Relaxed structures from a DFT study of Ti on Si's site at the 90° Shockley partial in Si (Fd-3m)

They can include metastable forms and reference structures, such as a clean host or a free molecule. Learned potentials proposed many of the starting structures, and made any amorphous part.

The defect in the dipole's cell (Si575Ti, charge -2), relaxed in r2SCAN:
576
Lattice="18.8602 -18.9094 0.0129 21.0645 18.9094 -0.0214 0 0 15.3992" pbc="T T T"
Si 19.641 -16.152 0.028
Si 21.829 -15.352 0.025
Si 15.066 -13.003 0.021
Si 21.736 -12.997 0.016
Si 17.287 -12.207 0.022
Si 23.919 -12.17 0.012
Si 10.549 -9.873 0.023
Si 17.257 -9.841 0.015
Si 23.887 -9.831 0.006
Si 19.482 -9.054 0.012
Si 19.512 -6.693 0.01
Si 28.304 -5.968 0.002
Si 8.261 -5.885 0.014
Si 15.064 -5.899 0.006
Si 21.738 -5.901 0.004
Si 28.335 -3.642 -0.004
Si 34.771 -3.596 0.01
Si 8.189 -3.512 0.003
Si 15.166 -3.535 0.005
Si 21.845 -3.541 0.004
Si 30.498 -2.852 0.002
Si 3.679 -2.758 0.027
Si 17.435 -2.756 0.003
Si 17.745 -0.409 0.01
Si 36.65 -0.413 -0.005
Si 34.403 0.347 0.003
Si 1.089 0.395 0.044
Si 20.273 2.748 0.003
Si 33.998 2.7 0.025
Si 7.347 2.791 0.004
Si 13.755 2.892 0.015
Si 29.349 3.412 0.027
Si 22.521 3.544 0.002
Si 36.213 3.54 0.012
Si 15.964 3.604 0.004
Si 29.368 5.813 0.023
Si 16.022 5.941 0.006
Si 22.627 5.902 0.002
Si 31.611 6.636 0.01
Si 18.232 6.713 0.001
Si 24.871 6.675 0.006
Si 24.898 9.043 0.005
Si 18.248 9.06 0.005
Si 13.844 9.844 0.022
Si 27.132 9.827 0.017
Si 20.457 9.852 0
Si 13.808 12.182 0.046
Si 20.418 12.208 0.002
Si 27.105 12.203 0.006
Si 16 12.972 -0.003
Si 22.629 12.995 0
Si 22.533 15.354 0.003
Si 18.081 16.138 0.003
Si 3.354 -0.398 0.091
Si 7.637 0.427 0.076
Si 13.356 0.609 0.262
Ti 31.353 -0.569 0.63
Si 11.144 0.615 1.257
Si 11.721 -3.43 1.808
Si 10.587 2.868 1.76
Si 18.423 -12.99 1.944
Si 25.03 -12.956 1.923
Si 13.898 -12.256 1.947
Si 20.63 -12.199 1.94
Si 13.892 -9.865 1.935
Si 20.593 -9.842 1.934
Si 27.191 -9.81 1.902
Si 16.129 -9.063 1.942
Si 29.41 -9.075 1.92
Si 9.431 -9.045 1.947
Si 22.801 -9.043 1.932
Si 16.162 -6.688 1.942
Si 22.826 -6.692 1.929
Si 29.4 -6.75 1.92
Si 9.435 -6.642 1.934
Si 18.406 -5.907 1.935
Si 25.041 -5.911 1.917
Si 11.684 -5.828 1.872
Si 25.137 -3.559 1.917
Si 18.513 -3.544 1.937
Si 27.358 -2.801 1.935
Si 14.055 -2.704 1.908
Si 20.761 -2.749 1.924
Si 27.713 -0.459 1.875
Si 21.054 -0.399 1.907
Si 23.328 0.387 1.854
Si 37.699 0.402 1.927
Si 23.635 2.736 1.912
Si 4.082 2.761 1.94
Si 16.979 2.754 1.933
Si 32.74 3.375 1.949
Si 19.204 3.548 1.929
Si 25.93 3.478 1.906
Si 6.234 3.61 1.908
Si 12.722 3.73 1.919
Si 32.727 5.791 1.934
Si 19.305 5.902 1.926
Si 25.998 5.857 1.918
Si 12.741 6.038 1.926
Si 14.955 6.745 1.929
Si 21.529 6.699 1.925
Si 8.349 6.775 1.86
Si 28.269 9.021 1.939
Si 14.951 9.075 1.937
Si 21.559 9.058 1.926
Si 23.784 9.846 1.926
Si 17.151 9.857 1.926
Si 17.107 12.202 1.926
Si 23.756 12.211 1.928
Si 19.302 12.995 1.927
Si 25.98 13.008 1.93
Si 19.2 15.347 1.926
Si 21.39 16.145 1.924
Si 21.075 18.504 1.932
Si 16.321 -16.145 1.951
Si 18.523 -15.347 1.952
Si 31.572 -5.906 1.983
Si 4.835 -3.535 1.955
Si 31.521 -3.547 2.017
Si 33.732 -2.816 1.96
Si 7.06 -2.707 1.961
Si 33.444 -0.499 1.997
Si 14.538 -0.378 2.006
Si 4.486 0.414 2.009
Si 16.753 0.401 1.957
Si 30.417 2.587 1.999
Si 28.258 6.622 1.958
Si 6.799 -0.34 2.112
Si 29.92 0.258 2.46
Si 11.243 -0.345 3.464
Si 26.547 0.341 3.746
Si 9.477 3.685 3.695
Si 26.088 -9.065 3.834
Si 26.088 -6.738 3.843
Si 12.79 -6.637 3.827
Si 28.303 -6.03 3.847
Si 21.841 -3.546 3.845
Si 24.068 -2.759 3.837
Si 10.661 -2.651 3.755
Si 24.313 -0.407 3.81
Si 20.283 2.747 3.848
Si 13.697 2.781 3.824
Si 22.532 3.54 3.835
Si 22.637 5.903 3.842
Si 9.456 6.011 3.761
Si 18.215 6.692 3.848
Si 24.882 6.68 3.837
Si 11.649 6.778 3.846
Si 18.238 9.044 3.846
Si 11.64 9.1 3.849
Si 24.914 9.056 3.844
Si 20.41 12.198 3.85
Si 27.148 12.25 3.849
Si 22.619 12.987 3.85
Si 22.517 15.345 3.849
Si 19.649 -16.146 3.878
Si 21.836 -15.343 3.876
Si 15.077 -12.998 3.868
Si 21.736 -12.992 3.865
Si 17.297 -12.205 3.869
Si 23.929 -12.193 3.857
Si 10.547 -9.877 3.868
Si 17.263 -9.844 3.863
Si 23.889 -9.849 3.853
Si 19.486 -9.056 3.859
Si 12.773 -9.035 3.851
Si 19.515 -6.698 3.855
Si 15.048 -5.874 3.864
Si 21.737 -5.901 3.851
Si 8.323 -5.806 3.867
Si 28.32 -3.723 3.858
Si 34.805 -3.609 3.885
Si 15.125 -3.498 3.869
Si 8.313 -3.391 3.858
Si 3.654 -2.765 3.87
Si 17.414 -2.745 3.862
Si 3.336 -0.404 3.876
Si 17.728 -0.398 3.915
Si 36.686 -0.399 3.877
Si 1.101 0.403 3.858
Si 13.44 0.423 3.898
Si 19.994 0.397 3.862
Si 34.453 0.404 3.862
Si 27.008 2.675 3.861
Si 34.014 2.737 3.864
Si 7.303 2.893 3.859
Si 29.347 3.391 3.944
Si 15.913 3.554 3.853
Si 36.232 3.551 3.854
Si 29.364 5.8 3.908
Si 16 5.908 3.852
Si 31.609 6.63 3.86
Si 13.85 9.85 3.857
Si 20.447 9.841 3.85
Si 27.152 9.858 3.854
Si 13.821 12.183 3.868
Si 16.017 12.963 3.866
Si 18.103 16.147 3.859
Si 30.442 -2.828 4.013
Si 7.712 0.603 4.128
Si 29.858 -0.607 4.649
Si 9.917 0.607 5.126
Si 27.645 -0.612 5.565
Si 10.455 2.852 5.627
Si 11.711 -3.438 5.74
Si 23.295 0.404 5.75
Si 8.361 6.75 5.712
Si 16.315 -16.149 5.809
Si 18.52 -15.352 5.806
Si 18.419 -12.994 5.798
Si 25.027 -12.944 5.796
Si 13.941 -12.206 5.793
Si 20.626 -12.205 5.793
Si 20.585 -9.851 5.787
Si 13.912 -9.832 5.776
Si 27.195 -9.826 5.755
Si 9.428 -9.051 5.792
Si 22.792 -9.058 5.778
Si 29.401 -9.061 5.787
Si 16.146 -9.049 5.785
Si 9.433 -6.65 5.789
Si 16.174 -6.684 5.78
Si 22.807 -6.713 5.778
Si 29.395 -6.738 5.791
Si 31.599 -5.988 5.824
Si 18.415 -5.906 5.779
Si 25.016 -5.944 5.769
Si 11.678 -5.835 5.765
Si 25.07 -3.61 5.772
Si 4.819 -3.55 5.785
Si 18.523 -3.548 5.776
Si 27.276 -2.9 5.764
Si 33.704 -2.794 5.794
Si 7.03 -2.709 5.775
Si 14.016 -2.699 5.817
Si 20.769 -2.749 5.771
Si 21.06 -0.401 5.779
Si 33.445 -0.427 5.777
Si 4.322 0.407 5.83
Si 16.594 0.405 5.839
Si 37.776 0.409 5.782
Si 16.968 2.746 5.777
Si 4.084 2.772 5.788
Si 23.608 2.751 5.769
Si 19.2 3.541 5.769
Si 25.883 3.519 5.758
Si 32.864 3.517 5.809
Si 6.242 3.63 5.803
Si 12.67 3.583 5.751
Si 12.71 5.929 5.756
Si 19.304 5.899 5.771
Si 25.978 5.886 5.77
Si 32.783 5.886 5.787
Si 14.921 6.705 5.773
Si 21.53 6.69 5.768
Si 28.232 6.657 5.797
Si 14.933 9.05 5.779
Si 21.559 9.05 5.771
Si 28.259 9.044 5.784
Si 17.147 9.818 5.775
Si 23.784 9.834 5.77
Si 17.118 12.159 5.775
Si 23.751 12.199 5.77
Si 19.306 12.986 5.777
Si 25.972 12.995 5.771
Si 19.215 15.342 5.778
Si 21.406 16.144 5.782
Si 21.154 18.513 5.79
Si 31.569 -3.665 5.87
Si 6.532 -0.374 5.886
Si 14.274 -0.339 5.943
Si 30.643 2.677 5.88
Si 31.255 0.379 6.208
Si 9.82 -0.373 7.312
Si 26.705 0.339 7.539
Si 10.412 -2.682 7.598
Si 24.406 -0.406 7.636
Si 9.472 3.674 7.587
Si 9.447 5.997 7.638
Si 19.653 -16.149 7.733
Si 21.838 -15.346 7.727
Si 15.071 -12.998 7.724
Si 21.743 -12.989 7.718
Si 17.292 -12.204 7.723
Si 23.927 -12.159 7.713
Si 10.545 -9.867 7.722
Si 17.258 -9.839 7.716
Si 23.898 -9.818 7.706
Si 12.78 -9.055 7.702
Si 19.482 -9.053 7.712
Si 26.106 -9.036 7.68
Si 12.81 -6.671 7.678
Si 19.508 -6.693 7.71
Si 26.122 -6.695 7.692
Si 8.26 -5.884 7.713
Si 15.062 -5.899 7.706
Si 21.734 -5.901 7.703
Si 28.336 -5.929 7.712
Si 28.378 -3.583 7.719
Si 34.804 -3.631 7.696
Si 8.188 -3.51 7.702
Si 15.164 -3.534 7.704
Si 21.833 -3.542 7.703
Si 3.683 -2.76 7.729
Si 17.432 -2.755 7.701
Si 24.064 -2.751 7.692
Si 17.742 -0.408 7.707
Si 36.733 -0.41 7.699
Si 19.975 0.402 7.685
Si 34.517 0.362 7.678
Si 20.269 2.749 7.699
Si 27.013 2.695 7.658
Si 34.018 2.702 7.736
Si 7.347 2.79 7.704
Si 13.756 2.89 7.712
Si 29.326 3.432 7.727
Si 22.516 3.546 7.694
Si 36.228 3.546 7.721
Si 15.966 3.602 7.698
Si 29.357 5.83 7.714
Si 16.023 5.938 7.696
Si 22.624 5.904 7.698
Si 31.604 6.643 7.707
Si 11.652 6.739 7.677
Si 18.235 6.708 7.699
Si 24.867 6.677 7.698
Si 24.896 9.045 7.7
Si 11.645 9.061 7.681
Si 18.251 9.054 7.703
Si 13.851 9.826 7.712
Si 20.46 9.847 7.698
Si 27.128 9.833 7.708
Si 13.824 12.159 7.736
Si 20.423 12.202 7.701
Si 27.103 12.207 7.701
Si 16.019 12.943 7.692
Si 22.633 12.991 7.701
Si 22.538 15.35 7.705
Si 18.103 16.133 7.702
Si 30.596 -2.849 7.837
Si 3.374 -0.398 7.802
Si 1.12 0.401 7.768
Si 7.635 0.426 7.777
Si 13.358 0.607 7.96
Si 31.15 -0.61 8.373
Si 11.145 0.613 8.955
Si 33.334 -0.608 9.436
Si 11.722 -3.428 9.508
Si 10.588 2.864 9.458
Si 18.423 -12.991 9.645
Si 25.028 -12.961 9.623
Si 13.891 -12.259 9.645
Si 20.63 -12.199 9.64
Si 13.888 -9.867 9.634
Si 20.593 -9.843 9.633
Si 27.186 -9.822 9.601
Si 16.126 -9.066 9.642
Si 29.405 -9.1 9.617
Si 9.428 -9.04 9.646
Si 22.8 -9.042 9.632
Si 29.395 -6.781 9.62
Si 16.158 -6.69 9.642
Si 22.823 -6.692 9.627
Si 9.435 -6.638 9.634
Si 18.401 -5.908 9.635
Si 25.037 -5.909 9.616
Si 11.684 -5.826 9.572
Si 25.121 -3.557 9.616
Si 18.504 -3.546 9.637
Si 33.743 -2.904 9.643
Si 27.337 -2.788 9.64
Si 14.056 -2.703 9.608
Si 20.749 -2.749 9.624
Si 21.029 -0.398 9.61
Si 27.564 -0.428 9.556
Si 23.288 0.397 9.561
Si 37.715 0.398 9.648
Si 23.618 2.743 9.611
Si 4.084 2.759 9.643
Si 16.979 2.757 9.632
Si 32.725 3.376 9.644
Si 19.205 3.547 9.629
Si 25.907 3.496 9.605
Si 6.234 3.606 9.609
Si 12.723 3.725 9.618
Si 32.716 5.794 9.629
Si 19.305 5.902 9.627
Si 25.987 5.872 9.616
Si 12.743 6.032 9.624
Si 28.243 6.646 9.646
Si 14.96 6.729 9.623
Si 21.53 6.697 9.626
Si 8.346 6.765 9.559
Si 28.263 9.038 9.632
Si 14.96 9.054 9.628
Si 21.559 9.057 9.628
Si 17.156 9.846 9.627
Si 23.785 9.843 9.627
Si 17.116 12.189 9.63
Si 23.757 12.208 9.629
Si 19.308 12.987 9.627
Si 25.981 13.006 9.631
Si 19.206 15.338 9.629
Si 21.394 16.14 9.627
Si 21.088 18.501 9.646
Si 16.328 -16.151 9.658
Si 18.528 -15.348 9.655
Si 31.59 -6.021 9.7
Si 4.836 -3.537 9.657
Si 7.061 -2.709 9.662
Si 14.541 -0.377 9.707
Si 4.494 0.413 9.721
Si 16.756 0.402 9.658
Si 30.366 2.645 9.711
Si 31.567 -3.698 9.764
Si 6.804 -0.341 9.817
Si 29.755 0.337 9.957
Si 11.244 -0.345 11.164
Si 9.477 3.679 11.394
Si 26.084 -9.072 11.532
Si 26.081 -6.745 11.539
Si 12.79 -6.635 11.527
Si 28.296 -6.045 11.537
Si 21.731 -5.904 11.549
Si 28.316 -3.737 11.542
Si 21.829 -3.549 11.543
Si 24.052 -2.756 11.534
Si 10.662 -2.65 11.456
Si 24.277 -0.4 11.513
Si 36.565 -0.42 11.517
Si 34.253 0.324 11.46
Si 26.493 0.369 11.465
Si 33.98 2.694 11.547
Si 13.698 2.781 11.526
Si 22.53 3.542 11.543
Si 36.204 3.525 11.547
Si 22.635 5.904 11.547
Si 9.455 6.003 11.46
Si 24.881 6.682 11.544
Si 11.648 6.767 11.545
Si 11.64 9.085 11.548
Si 24.914 9.058 11.548
Si 19.649 -16.15 11.581
Si 21.835 -15.346 11.577
Si 15.06 -13.017 11.566
Si 21.734 -12.995 11.565
Si 17.284 -12.218 11.567
Si 23.926 -12.197 11.557
Si 10.546 -9.872 11.566
Si 17.256 -9.853 11.561
Si 23.885 -9.854 11.552
Si 19.48 -9.063 11.558
Si 12.772 -9.033 11.55
Si 19.509 -6.703 11.554
Si 15.048 -5.873 11.565
Si 8.323 -5.806 11.569
Si 34.8 -3.614 11.6
Si 15.124 -3.497 11.57
Si 8.315 -3.392 11.56
Si 3.654 -2.769 11.573
Si 17.413 -2.743 11.565
Si 3.334 -0.408 11.585
Si 17.727 -0.396 11.622
Si 1.097 0.399 11.572
Si 13.442 0.423 11.599
Si 19.993 0.397 11.575
Si 20.282 2.747 11.552
Si 26.977 2.701 11.562
Si 7.304 2.889 11.56
Si 29.301 3.463 11.636
Si 15.915 3.554 11.554
Si 29.345 5.846 11.595
Si 16.001 5.907 11.555
Si 31.604 6.636 11.559
Si 18.216 6.691 11.552
Si 18.237 9.043 11.553
Si 13.863 9.796 11.558
Si 20.447 9.84 11.553
Si 27.152 9.858 11.557
Si 13.845 12.111 11.578
Si 20.41 12.196 11.555
Si 27.148 12.25 11.551
Si 16.015 12.953 11.564
Si 22.619 12.984 11.552
Si 22.516 15.341 11.553
Si 18.095 16.141 11.553
Si 30.455 -2.883 11.687
Si 7.717 0.6 11.831
Si 29.864 -0.627 12.124
Si 9.92 0.606 12.828
Si 27.688 -0.629 13.192
Si 10.457 2.852 13.328
Si 11.712 -3.438 13.441
Si 27.27 -2.909 13.442
Si 37.672 0.387 13.45
Si 8.358 6.742 13.41
Si 16.294 -16.16 13.499
Si 18.503 -15.362 13.501
Si 18.409 -13.003 13.495
Si 25.024 -12.949 13.495
Si 13.936 -12.207 13.489
Si 20.618 -12.212 13.491
Si 20.58 -9.856 13.485
Si 13.912 -9.833 13.474
Si 27.189 -9.836 13.452
Si 9.429 -9.052 13.495
Si 16.145 -9.05 13.484
Si 22.787 -9.063 13.476
Si 29.394 -9.075 13.482
Si 29.384 -6.757 13.483
Si 9.435 -6.651 13.49
Si 16.175 -6.684 13.479
Si 22.802 -6.716 13.474
Si 31.597 -6.043 13.498
Si 18.416 -5.906 13.48
Si 25.011 -5.947 13.463
Si 11.679 -5.835 13.466
Si 31.555 -3.739 13.547
Si 4.82 -3.553 13.487
Si 25.063 -3.61 13.459
Si 18.524 -3.548 13.477
Si 33.66 -2.795 13.493
Si 7.03 -2.711 13.476
Si 14.017 -2.698 13.519
Si 20.771 -2.749 13.475
Si 21.071 -0.402 13.49
Si 33.315 -0.438 13.468
Si 4.325 0.405 13.532
Si 16.594 0.408 13.544
Si 23.312 0.401 13.476
Si 16.967 2.748 13.482
Si 30.607 2.726 13.515
Si 4.083 2.769 13.489
Si 23.61 2.751 13.476
Si 19.2 3.541 13.474
Si 25.882 3.521 13.478
Si 32.845 3.51 13.491
Si 6.24 3.626 13.502
Si 12.671 3.584 13.453
Si 12.71 5.93 13.459
Si 19.304 5.9 13.475
Si 25.98 5.887 13.479
Si 32.783 5.881 13.482
Si 14.922 6.701 13.481
Si 21.531 6.69 13.473
Si 28.233 6.661 13.51
Si 14.935 9.042 13.497
Si 28.26 9.045 13.489
Si 21.558 9.05 13.475
Si 17.142 9.826 13.479
Si 23.784 9.834 13.475
Si 17.108 12.171 13.485
Si 23.751 12.198 13.474
Si 19.298 12.991 13.479
Si 25.973 12.992 13.475
Si 19.204 15.348 13.481
Si 21.395 16.145 13.479
Si 21.088 18.508 13.471
Si 6.534 -0.376 13.588
Si 14.274 -0.337 13.646
Si 31.114 0.431 13.714
Si 9.822 -0.374 15.014
Si 26.825 0.31 15.241
Si 10.412 -2.683 15.299
Si 24.482 -0.414 15.338
Si 9.473 3.677 15.287
Si 9.447 6 15.339
Si 12.781 -9.056 15.402
Si 26.091 -9.055 15.378
Si 12.811 -6.672 15.378
Si 26.099 -6.723 15.387
Si 24.081 -2.752 15.391
Si 19.981 0.4 15.391
Si 27.043 2.676 15.358
Si 11.651 6.745 15.379
Si 11.642 9.068 15.384
